Relaxed structures from a DFT study of these cases:
- HfCl4 adsorbed on a full inhibitor layer of butylamine (bound by BuNH2 → C4H10N* + ½ H2; 2.5 per nm²) on bare Ru(0001)
- the reaction HfCl4 → HfCl3* + Cl* at a full inhibitor layer of butylamine (bound by BuNH2 → C4H10N* + ½ H2; 2.5 per nm²) on bare Ru(0001)
- the reaction [C4H9N]H* + HfCl4 → [C4H9N]HfCl3* + HCl at a full inhibitor layer of butylamine (bound by BuNH2 → C4H10N* + ½ H2; 2.5 per nm²) on bare Ru(0001)
- HfCl4 adsorbed on a full inhibitor layer of butylamine (bound by BuNH2 → C4H10N* + ½ H2; 2.5 per nm²), less one molecule per cell, on bare Ru(0001)
- the reaction HfCl4 → HfCl3* + Cl* at a full inhibitor layer of butylamine (bound by BuNH2 → C4H10N* + ½ H2; 2.5 per nm²), less one molecule per cell, on bare Ru(0001)

They can include metastable forms and reference structures, such as a clean host or a free molecule. Learned potentials proposed many of the starting structures, and made any amorphous part.

A slab (C16Cl3H39HfN4Ru100), relaxed in r2SCAN+rVV10 with the first 50 atoms held:
163
Lattice="13.485 0 0 -6.7425 11.6784 0 0 0 27.5" pbc="T T F"
Ru 0 1.557 6
Ru 2.697 1.557 6
Ru 5.394 1.557 6
Ru 8.091 1.557 6
Ru 10.788 1.557 6
Ru -1.349 3.893 6
Ru 1.348 3.893 6
Ru 4.045 3.893 6
Ru 6.742 3.893 6
Ru 9.439 3.893 6
Ru -2.697 6.229 6
Ru 0 6.229 6
Ru 2.697 6.229 6
Ru 5.394 6.229 6
Ru 8.091 6.229 6
Ru -4.046 8.564 6
Ru -1.349 8.564 6
Ru 1.348 8.564 6
Ru 4.045 8.564 6
Ru 6.742 8.564 6
Ru -5.394 10.9 6
Ru -2.697 10.9 6
Ru 0 10.9 6
Ru 2.697 10.9 6
Ru 5.394 10.9 6
Ru 1.348 0.779 8.126
Ru 4.045 0.779 8.126
Ru 6.742 0.779 8.126
Ru 9.439 0.779 8.126
Ru 12.136 0.779 8.126
Ru 0 3.114 8.126
Ru 2.697 3.114 8.126
Ru 5.394 3.114 8.126
Ru 8.091 3.114 8.126
Ru 10.788 3.114 8.126
Ru -1.349 5.45 8.126
Ru 1.348 5.45 8.126
Ru 4.045 5.45 8.126
Ru 6.742 5.45 8.126
Ru 9.439 5.45 8.126
Ru -2.697 7.786 8.126
Ru 0 7.786 8.126
Ru 2.697 7.786 8.126
Ru 5.394 7.786 8.126
Ru 8.091 7.786 8.126
Ru -4.046 10.121 8.126
Ru -1.349 10.121 8.126
Ru 1.348 10.121 8.126
Ru 4.045 10.121 8.126
Ru 6.742 10.121 8.126
Ru 10.799 1.55 10.249
Ru -1.353 3.894 10.233
Ru 4.045 3.899 10.247
Ru 6.745 3.899 10.236
Ru 5.391 6.232 10.246
Ru -4.051 8.56 10.248
Ru 1.357 8.56 10.235
Ru 4.044 8.565 10.25
Ru -5.401 10.901 10.244
Ru -2.693 10.901 10.241
Ru 2.699 10.903 10.244
Ru -0.011 1.551 10.252
Ru 2.701 1.556 10.259
Ru 5.394 1.554 10.255
Ru 8.093 1.56 10.264
Ru 1.344 3.891 10.253
Ru 9.434 3.897 10.26
Ru -2.695 6.227 10.26
Ru 0.003 6.224 10.254
Ru 2.693 6.236 10.256
Ru 8.087 6.225 10.251
Ru -1.355 8.572 10.251
Ru 6.746 8.563 10.262
Ru -0.012 10.901 10.255
Ru 5.394 10.914 10.256
Ru 1.366 0.771 12.284
Ru 4.018 0.803 12.296
Ru 9.453 0.773 12.29
Ru -0.017 3.13 12.282
Ru 2.713 3.092 12.286
Ru 5.359 3.126 12.287
Ru 8.093 3.105 12.285
Ru 10.802 3.12 12.289
Ru -1.345 5.449 12.292
Ru 4.058 5.426 12.284
Ru -2.675 7.785 12.289
Ru -0.018 7.779 12.273
Ru 5.398 7.801 12.29
Ru 8.078 7.813 12.297
Ru -4.065 10.124 12.301
Ru 1.375 10.118 12.27
Ru 4.045 10.123 12.296
Ru 6.753 10.115 12.294
Ru 6.752 0.765 12.35
Ru 12.152 0.81 12.435
Ru 1.355 5.432 12.354
Ru 6.741 5.44 12.37
Ru 9.456 5.459 12.353
Ru 2.698 7.797 12.371
Ru -1.361 10.114 12.352
H 1.501 1.898 14.362
N 6.722 0.586 14.523
C 6.892 5.382 14.53
N 1.478 5.48 14.532
N 9.344 5.612 14.531
C 2.487 7.721 14.533
C -1.194 10.092 14.507
C 12.272 0.864 14.633
H 10.103 2.676 14.639
H 7.691 3.361 14.626
H 5.305 8.015 14.599
H -4.007 10.286 14.567
H 8.017 7.227 14.65
H 1.443 8.05 14.686
H -2.346 8.281 14.724
H -0.201 9.636 14.676
H 7.605 0.149 14.784
H 10.227 0.145 14.755
H -0.705 2.985 14.849
H 5.94 3.487 14.784
H 3.516 5.822 14.804
H -3.345 6.167 14.835
H 3.364 9.664 14.823
H 4.682 0.37 14.863
H 6.729 1.522 14.917
H 1.549 4.521 14.868
H 9.476 4.681 14.919
H 0.581 5.833 14.859
H 5.986 5.882 14.885
H 6.069 11.612 14.852
C 8.073 6.191 15.025
C 6.884 3.964 15.099
C 2.568 6.311 15.084
C -1.144 11.488 15.089
C 10.904 0.789 15.338
N 1.044 1.881 15.289
C -0.409 2.003 15.265
C 3.367 8.688 15.33
C -2.213 9.235 15.268
C -3.568 9.883 15.5
C 10.212 2.124 15.588
C 4.802 8.245 15.556
H -4.294 9.179 15.911
H 9.207 1.974 15.992
H 5.393 9.032 16.032
H 8.105 6.261 16.125
H 2.512 6.301 16.187
H 4.862 7.35 16.18
H -1.795 8.956 16.249
H -3.496 10.73 16.189
H -1.051 11.462 16.19
H 11.033 0.283 16.309
H -0.727 2.067 16.338
H 10.755 2.757 16.293
H 2.908 8.866 16.317
C 7.013 3.859 16.621
H 6.878 2.83 16.966
H 7.992 4.192 16.975
H 6.252 4.469 17.113
Hf 1.541 1.938 17.175
Cl 3.866 1.964 17.255
Cl 0.776 4.009 17.978
Cl 0.589 0.084 18.245

A slab (C12Cl4H30HfN3Ru100), relaxed in r2SCAN+rVV10 with the first 50 atoms held:
150
Lattice="13.485 0 0 -6.7425 11.6784 0 0 0 25" pbc="T T F"
Ru 0 1.557 6
Ru 2.697 1.557 6
Ru 5.394 1.557 6
Ru 8.091 1.557 6
Ru 10.788 1.557 6
Ru -1.349 3.893 6
Ru 1.348 3.893 6
Ru 4.045 3.893 6
Ru 6.742 3.893 6
Ru 9.439 3.893 6
Ru -2.697 6.229 6
Ru 0 6.229 6
Ru 2.697 6.229 6
Ru 5.394 6.229 6
Ru 8.091 6.229 6
Ru -4.046 8.564 6
Ru -1.349 8.564 6
Ru 1.348 8.564 6
Ru 4.045 8.564 6
Ru 6.742 8.564 6
Ru -5.394 10.9 6
Ru -2.697 10.9 6
Ru 0 10.9 6
Ru 2.697 10.9 6
Ru 5.394 10.9 6
Ru 1.348 0.779 8.126
Ru 4.045 0.779 8.126
Ru 6.742 0.779 8.126
Ru 9.439 0.779 8.126
Ru 12.136 0.779 8.126
Ru 0 3.114 8.126
Ru 2.697 3.114 8.126
Ru 5.394 3.114 8.126
Ru 8.091 3.114 8.126
Ru 10.788 3.114 8.126
Ru -1.349 5.45 8.126
Ru 1.348 5.45 8.126
Ru 4.045 5.45 8.126
Ru 6.742 5.45 8.126
Ru 9.439 5.45 8.126
Ru -2.697 7.786 8.126
Ru 0 7.786 8.126
Ru 2.697 7.786 8.126
Ru 5.394 7.786 8.126
Ru 8.091 7.786 8.126
Ru -4.046 10.121 8.126
Ru -1.349 10.121 8.126
Ru 1.348 10.121 8.126
Ru 4.045 10.121 8.126
Ru 6.742 10.121 8.126
Ru 10.79 1.553 10.24
Ru -1.35 3.891 10.241
Ru 6.745 3.903 10.236
Ru 2.7 6.211 10.237
Ru 8.088 6.22 10.25
Ru 1.326 8.577 10.202
Ru 4.061 8.564 10.229
Ru -2.695 10.906 10.231
Ru 2.697 10.904 10.249
Ru 5.4 10.914 10.242
Ru -0.006 1.554 10.254
Ru 2.7 1.56 10.268
Ru 5.396 1.554 10.261
Ru 8.091 1.559 10.268
Ru 1.348 3.891 10.254
Ru 4.048 3.897 10.264
Ru 9.434 3.893 10.256
Ru -2.694 6.228 10.256
Ru 0.008 6.229 10.26
Ru 5.389 6.231 10.291
Ru -4.047 8.558 10.252
Ru -1.354 8.573 10.261
Ru 6.745 8.556 10.267
Ru -5.401 10.905 10.261
Ru -0.016 10.905 10.256
Ru 2.683 7.84 12.234
Ru 1.351 0.792 12.348
Ru 4.05 0.8 12.292
Ru 9.457 0.77 12.286
Ru -0.013 3.13 12.285
Ru 2.715 3.095 12.29
Ru 5.383 3.098 12.283
Ru 8.098 3.101 12.292
Ru 10.804 3.103 12.288
Ru -1.35 5.429 12.274
Ru 1.305 5.45 12.341
Ru 9.467 5.454 12.347
Ru -2.701 7.797 12.281
Ru 0.002 7.76 12.314
Ru 8.11 7.804 12.288
Ru -4.046 10.103 12.286
Ru 1.378 10.115 12.276
Ru 4.019 10.134 12.287
Ru 6.762 10.106 12.281
Ru 6.754 0.757 12.358
Ru 12.129 0.778 12.375
Ru 4.033 5.413 12.367
Ru 6.78 5.426 12.362
Ru 5.398 7.816 12.357
Ru -1.371 10.119 12.366
N 6.817 0.505 14.529
C 12.278 0.612 14.536
N 1.239 0.847 14.526
C 7.004 5.327 14.515
N 9.445 5.586 14.519
C -1.167 10.063 14.514
H 10.751 2.946 14.582
H 7.837 3.309 14.594
Cl 0.574 6.517 14.64
Hf 2.951 7.503 14.647
H -0.176 9.601 14.639
H -4.012 10.009 14.596
H 6.079 3.412 14.716
H 8.102 7.181 14.666
H 5.746 11.221 14.702
H 7.676 0.001 14.752
H 10.147 0.467 14.828
H 2.036 1.392 14.845
H -0.065 2.447 14.811
H -3.249 6.151 14.817
H -2.248 8.223 14.776
H 4.777 0.37 14.923
H 6.902 1.426 14.948
H 9.596 4.654 14.897
Cl 3.691 5.159 14.898
H 6.1 5.813 14.88
Cl 5.312 8.272 14.861
H -5.364 11.574 14.857
C 8.172 6.141 15.023
C -0.02 1.381 15.082
C 7.008 3.901 15.055
C -1.065 11.449 15.12
C 11.01 0.93 15.333
C -2.139 9.186 15.306
C 10.742 2.411 15.55
C -3.513 9.781 15.557
H 9.765 2.57 16.015
Cl 2.174 9.308 16.039
H 8.2 6.193 16.124
H -4.166 9.085 16.089
H -3.457 10.705 16.138
H 0.017 1.328 16.186
H 11.5 2.885 16.179
H -0.93 11.39 16.215
H 11.065 0.438 16.316
H -1.682 8.936 16.276
C 7.097 3.773 16.579
H 6.992 2.734 16.904
H 8.049 4.138 16.971
H 6.297 4.352 17.047

A slab (C12Cl4H30HfN3Ru100), relaxed in r2SCAN+rVV10 with the first 50 atoms held:
150
Lattice="13.485 0 0 -6.7425 11.6784 0 0 0 25" pbc="T T F"
Ru 0 1.557 6
Ru 2.697 1.557 6
Ru 5.394 1.557 6
Ru 8.091 1.557 6
Ru 10.788 1.557 6
Ru -1.349 3.893 6
Ru 1.348 3.893 6
Ru 4.045 3.893 6
Ru 6.742 3.893 6
Ru 9.439 3.893 6
Ru -2.697 6.229 6
Ru 0 6.229 6
Ru 2.697 6.229 6
Ru 5.394 6.229 6
Ru 8.091 6.229 6
Ru -4.046 8.564 6
Ru -1.349 8.564 6
Ru 1.348 8.564 6
Ru 4.045 8.564 6
Ru 6.742 8.564 6
Ru -5.394 10.9 6
Ru -2.697 10.9 6
Ru 0 10.9 6
Ru 2.697 10.9 6
Ru 5.394 10.9 6
Ru 1.348 0.779 8.126
Ru 4.045 0.779 8.126
Ru 6.742 0.779 8.126
Ru 9.439 0.779 8.126
Ru 12.136 0.779 8.126
Ru 0 3.114 8.126
Ru 2.697 3.114 8.126
Ru 5.394 3.114 8.126
Ru 8.091 3.114 8.126
Ru 10.788 3.114 8.126
Ru -1.349 5.45 8.126
Ru 1.348 5.45 8.126
Ru 4.045 5.45 8.126
Ru 6.742 5.45 8.126
Ru 9.439 5.45 8.126
Ru -2.697 7.786 8.126
Ru 0 7.786 8.126
Ru 2.697 7.786 8.126
Ru 5.394 7.786 8.126
Ru 8.091 7.786 8.126
Ru -4.046 10.121 8.126
Ru -1.349 10.121 8.126
Ru 1.348 10.121 8.126
Ru 4.045 10.121 8.126
Ru 6.742 10.121 8.126
Ru 10.789 1.561 10.226
Ru -1.351 3.888 10.234
Ru 1.35 3.893 10.248
Ru 6.747 3.906 10.234
Ru -1.356 8.572 10.247
Ru 1.333 8.568 10.197
Ru 4.061 8.563 10.245
Ru -2.699 10.905 10.232
Ru 2.694 10.905 10.25
Ru 5.398 10.914 10.244
Ru 5.401 1.548 10.256
Ru -0.005 1.559 10.256
Ru 2.704 1.561 10.261
Ru 8.091 1.558 10.266
Ru 4.049 3.895 10.255
Ru 9.44 3.891 10.253
Ru -2.689 6.226 10.255
Ru 0.013 6.227 10.26
Ru 2.702 6.218 10.256
Ru 5.393 6.234 10.288
Ru 8.089 6.223 10.255
Ru -4.05 8.557 10.251
Ru 6.745 8.559 10.288
Ru -5.399 10.901 10.267
Ru -0.016 10.903 10.252
Ru 1.371 0.802 12.331
Ru 4.059 0.797 12.286
Ru 9.466 0.784 12.278
Ru -0.034 3.123 12.283
Ru 2.722 3.092 12.285
Ru 5.39 3.085 12.27
Ru 8.111 3.099 12.295
Ru 10.829 3.086 12.286
Ru -1.343 5.438 12.275
Ru 9.483 5.452 12.332
Ru -2.683 7.792 12.278
Ru -0.009 7.782 12.276
Ru 2.667 7.834 12.273
Ru 8.116 7.792 12.296
Ru -4.034 10.093 12.289
Ru 1.37 10.097 12.268
Ru 4.001 10.126 12.294
Ru 6.732 10.136 12.324
Ru 6.759 0.748 12.354
Ru 12.151 0.745 12.365
Ru 1.304 5.442 12.362
Ru 4.061 5.391 12.36
Ru 6.798 5.415 12.369
Ru 5.395 7.791 12.377
Ru -1.369 10.113 12.365
H 6.409 10.604 14.264
C 5.811 11.584 14.312
N 6.847 0.479 14.52
N 1.335 0.846 14.515
H 8.001 3.212 14.478
C 7.106 5.221 14.513
N 9.53 5.554 14.505
C -1.122 10.032 14.512
H -0.124 9.576 14.624
H -3.982 9.888 14.606
H 3.949 10.48 14.573
H 10.028 1.218 14.72
H 6.244 3.283 14.713
Hf 2.91 7.142 14.652
H 8.143 7.105 14.702
H 0.969 11.652 14.718
H 1.852 0.024 14.815
H 1.863 1.657 14.826
H 9.718 4.615 14.847
Cl 3.858 4.83 14.797
Cl 0.747 5.862 14.803
H -3.172 6.133 14.797
H -2.159 8.172 14.795
H 4.815 0.332 14.939
H 6.188 5.649 14.91
Cl 5.264 7.946 14.909
H 6.944 1.392 14.952
C 7.183 3.779 15.001
C 8.248 6.061 15.035
C -0.018 0.833 15.105
H -0.399 1.858 15.075
C 4.579 11.196 15.135
C -1.022 11.416 15.123
C -2.073 9.142 15.315
C 10.438 0.671 15.584
C -3.461 9.704 15.566
H 4.896 10.626 16.02
H 8.282 6.085 16.137
H -4.087 9.004 16.124
H -3.423 10.641 16.129
H 9.612 0.292 16.192
H 0.04 0.521 16.162
H 10.988 1.4 16.186
Cl 2.093 8.802 16.183
H -0.873 11.353 16.216
H -1.608 8.913 16.287
C 7.392 3.598 16.509
H 7.309 2.55 16.809
H 8.375 3.946 16.838
H 6.635 4.165 17.057

A slab (C12Cl4H30HfN3Ru100), relaxed in r2SCAN+rVV10 with the first 50 atoms held:
150
Lattice="13.485 0 0 -6.7425 11.6784 0 0 0 25" pbc="T T F"
Ru 0 1.557 6
Ru 2.697 1.557 6
Ru 5.394 1.557 6
Ru 8.091 1.557 6
Ru 10.788 1.557 6
Ru -1.349 3.893 6
Ru 1.348 3.893 6
Ru 4.045 3.893 6
Ru 6.742 3.893 6
Ru 9.439 3.893 6
Ru -2.697 6.229 6
Ru 0 6.229 6
Ru 2.697 6.229 6
Ru 5.394 6.229 6
Ru 8.091 6.229 6
Ru -4.046 8.564 6
Ru -1.349 8.564 6
Ru 1.348 8.564 6
Ru 4.045 8.564 6
Ru 6.742 8.564 6
Ru -5.394 10.9 6
Ru -2.697 10.9 6
Ru 0 10.9 6
Ru 2.697 10.9 6
Ru 5.394 10.9 6
Ru 1.348 0.779 8.126
Ru 4.045 0.779 8.126
Ru 6.742 0.779 8.126
Ru 9.439 0.779 8.126
Ru 12.136 0.779 8.126
Ru 0 3.114 8.126
Ru 2.697 3.114 8.126
Ru 5.394 3.114 8.126
Ru 8.091 3.114 8.126
Ru 10.788 3.114 8.126
Ru -1.349 5.45 8.126
Ru 1.348 5.45 8.126
Ru 4.045 5.45 8.126
Ru 6.742 5.45 8.126
Ru 9.439 5.45 8.126
Ru -2.697 7.786 8.126
Ru 0 7.786 8.126
Ru 2.697 7.786 8.126
Ru 5.394 7.786 8.126
Ru 8.091 7.786 8.126
Ru -4.046 10.121 8.126
Ru -1.349 10.121 8.126
Ru 1.348 10.121 8.126
Ru 4.045 10.121 8.126
Ru 6.742 10.121 8.126
Ru 10.794 1.553 10.242
Ru -1.357 3.887 10.239
Ru 1.357 3.893 10.239
Ru 6.745 3.903 10.232
Ru -1.359 8.573 10.239
Ru 1.332 8.572 10.196
Ru 4.056 8.562 10.244
Ru -2.695 10.904 10.23
Ru 2.697 10.898 10.246
Ru 5.396 10.912 10.243
Ru -0.004 1.55 10.274
Ru 2.697 1.558 10.268
Ru 5.397 1.552 10.259
Ru 8.092 1.559 10.264
Ru 4.05 3.895 10.257
Ru 9.437 3.895 10.256
Ru -2.701 6.232 10.26
Ru 0.009 6.239 10.254
Ru 2.705 6.222 10.254
Ru 5.39 6.232 10.299
Ru 8.085 6.218 10.252
Ru -4.045 8.56 10.254
Ru 6.746 8.554 10.262
Ru -5.397 10.905 10.265
Ru -0.015 10.905 10.253
Ru 4.049 0.798 12.29
Ru 9.458 0.768 12.285
Ru 0.001 3.142 12.291
Ru 2.742 3.079 12.286
Ru 5.385 3.1 12.278
Ru 8.105 3.103 12.288
Ru 10.772 3.079 12.285
Ru -1.329 5.461 12.291
Ru 1.328 5.466 12.309
Ru 9.459 5.459 12.337
Ru -2.683 7.806 12.279
Ru 0.008 7.808 12.27
Ru 2.659 7.826 12.301
Ru 8.109 7.803 12.285
Ru -4.043 10.096 12.29
Ru 1.377 10.108 12.273
Ru 4.009 10.13 12.292
Ru 6.762 10.099 12.277
Ru 1.352 0.774 12.354
Ru 6.752 0.763 12.35
Ru 12.126 0.76 12.377
Ru 4.044 5.411 12.378
Ru 6.785 5.424 12.373
Ru 5.407 7.812 12.364
Ru -1.36 10.114 12.37
Cl -0.051 4.739 14.278
C 12.254 0.517 14.54
N 6.791 0.557 14.524
N 1.238 0.706 14.536
C 7.025 5.327 14.531
N 9.472 5.577 14.509
C -1.111 10.073 14.519
H 10.86 2.927 14.558
H 7.854 3.31 14.604
Hf 3.258 7.36 14.635
H -0.099 9.65 14.637
H -3.941 9.899 14.61
H 7.672 0.093 14.743
H 6.098 3.416 14.738
H 8.136 7.174 14.677
H 5.632 11.109 14.669
H 10.117 0.48 14.802
H -3.216 6.137 14.801
H -2.104 8.188 14.808
H -5.337 11.413 14.788
H 4.758 0.35 14.909
H 2.032 1.237 14.887
H 6.839 1.486 14.93
H 9.624 4.643 14.88
Cl 3.639 4.984 14.906
H 6.129 5.813 14.915
H -0.043 2.255 15.046
C 8.204 6.133 15.03
Cl 5.426 8.362 14.968
C 7.03 3.9 15.073
C -1.063 11.465 15.116
C -0.016 1.173 15.165
C 10.993 0.902 15.321
C -2.038 9.161 15.326
C 10.793 2.394 15.528
C -3.435 9.7 15.574
H 9.809 2.603 15.959
H 8.247 6.179 16.131
H -4.06 8.982 16.111
H -3.419 10.629 16.149
H 0.026 0.958 16.248
H 11.551 2.835 16.178
Cl 1.709 8.159 16.238
H -0.935 11.421 16.213
H 11.012 0.416 16.31
H -1.567 8.944 16.298
C 7.131 3.769 16.596
H 7.027 2.729 16.919
H 8.087 4.132 16.98
H 6.337 4.348 17.073

A slab (C12Cl4H30HfN3Ru100), relaxed in r2SCAN+rVV10 with the first 50 atoms held:
150
Lattice="13.485 0 0 -6.7425 11.6784 0 0 0 25" pbc="T T F"
Ru 0 1.557 6
Ru 2.697 1.557 6
Ru 5.394 1.557 6
Ru 8.091 1.557 6
Ru 10.788 1.557 6
Ru -1.349 3.893 6
Ru 1.348 3.893 6
Ru 4.045 3.893 6
Ru 6.742 3.893 6
Ru 9.439 3.893 6
Ru -2.697 6.229 6
Ru 0 6.229 6
Ru 2.697 6.229 6
Ru 5.394 6.229 6
Ru 8.091 6.229 6
Ru -4.046 8.564 6
Ru -1.349 8.564 6
Ru 1.348 8.564 6
Ru 4.045 8.564 6
Ru 6.742 8.564 6
Ru -5.394 10.9 6
Ru -2.697 10.9 6
Ru 0 10.9 6
Ru 2.697 10.9 6
Ru 5.394 10.9 6
Ru 1.348 0.779 8.126
Ru 4.045 0.779 8.126
Ru 6.742 0.779 8.126
Ru 9.439 0.779 8.126
Ru 12.136 0.779 8.126
Ru 0 3.114 8.126
Ru 2.697 3.114 8.126
Ru 5.394 3.114 8.126
Ru 8.091 3.114 8.126
Ru 10.788 3.114 8.126
Ru -1.349 5.45 8.126
Ru 1.348 5.45 8.126
Ru 4.045 5.45 8.126
Ru 6.742 5.45 8.126
Ru 9.439 5.45 8.126
Ru -2.697 7.786 8.126
Ru 0 7.786 8.126
Ru 2.697 7.786 8.126
Ru 5.394 7.786 8.126
Ru 8.091 7.786 8.126
Ru -4.046 10.121 8.126
Ru -1.349 10.121 8.126
Ru 1.348 10.121 8.126
Ru 4.045 10.121 8.126
Ru 6.742 10.121 8.126
Ru 10.793 1.563 10.226
Ru -1.358 3.885 10.234
Ru 1.358 3.892 10.234
Ru 6.746 3.906 10.231
Ru -1.357 8.57 10.241
Ru 1.331 8.569 10.195
Ru -2.697 10.901 10.232
Ru 2.695 10.9 10.245
Ru 5.393 10.915 10.248
Ru -0.005 1.549 10.267
Ru 5.401 1.55 10.256
Ru 2.703 1.559 10.261
Ru 8.091 1.558 10.261
Ru 4.054 3.895 10.252
Ru 9.443 3.895 10.253
Ru -2.696 6.232 10.261
Ru 0.012 6.239 10.258
Ru 2.704 6.221 10.256
Ru 5.393 6.235 10.299
Ru 8.085 6.222 10.257
Ru -4.047 8.56 10.256
Ru 4.061 8.562 10.251
Ru 6.747 8.56 10.283
Ru -5.396 10.902 10.271
Ru -0.016 10.904 10.252
Ru 1.373 0.795 12.33
Ru 4.058 0.796 12.285
Ru 6.758 0.752 12.347
Ru 9.467 0.781 12.276
Ru -0.011 3.136 12.288
Ru 2.754 3.083 12.279
Ru 5.392 3.093 12.271
Ru 8.118 3.1 12.288
Ru 10.787 3.063 12.277
Ru -1.328 5.451 12.293
Ru 1.327 5.456 12.316
Ru 9.467 5.454 12.331
Ru -2.683 7.803 12.283
Ru 0.011 7.803 12.275
Ru 2.664 7.825 12.301
Ru 8.118 7.795 12.293
Ru -4.034 10.092 12.293
Ru 1.372 10.098 12.267
Ru 3.993 10.127 12.298
Ru 6.736 10.132 12.319
Ru 12.137 0.734 12.376
Ru 4.054 5.403 12.374
Ru 6.793 5.411 12.376
Ru 5.412 7.796 12.383
Ru -1.364 10.109 12.369
Cl -0.044 4.651 14.287
H 6.376 10.645 14.301
C 5.801 11.628 14.356
N 6.829 0.507 14.515
N 1.339 0.886 14.511
H 7.917 3.204 14.533
C 7.064 5.221 14.53
N 9.504 5.51 14.506
C -1.124 10.052 14.52
Hf 3.23 7.23 14.62
H -0.124 9.601 14.637
H -3.987 9.904 14.62
H 7.699 0.011 14.709
H 6.16 3.3 14.71
H 8.149 7.079 14.727
H 3.93 10.571 14.684
H 1.87 0.075 14.816
H 10.052 1.315 14.765
H 1.863 1.707 14.805
H 9.674 4.562 14.835
H -3.187 6.07 14.809
H -2.16 8.19 14.814
H 4.797 0.349 14.926
H 6.918 1.424 14.939
Cl 3.641 4.846 14.87
H 6.159 5.675 14.931
C 7.097 3.782 15.031
Cl 5.445 8.094 14.988
C -0.005 0.871 15.126
H -0.38 1.896 15.114
C 8.232 6.031 15.051
C -1.037 11.441 15.119
C 4.578 11.288 15.218
C -2.074 9.163 15.328
C 10.467 0.796 15.643
C -3.463 9.724 15.578
H -4.086 9.025 16.141
H -3.426 10.664 16.138
H 4.913 10.754 16.119
H 0.078 0.553 16.179
H 11.042 1.534 16.209
H 8.278 6.042 16.152
Cl 1.737 8.104 16.241
H -0.894 11.391 16.214
H 9.641 0.463 16.278
H -1.608 8.94 16.301
C 7.246 3.61 16.547
H 7.121 2.567 16.852
H 8.227 3.931 16.906
H 6.488 4.201 17.065
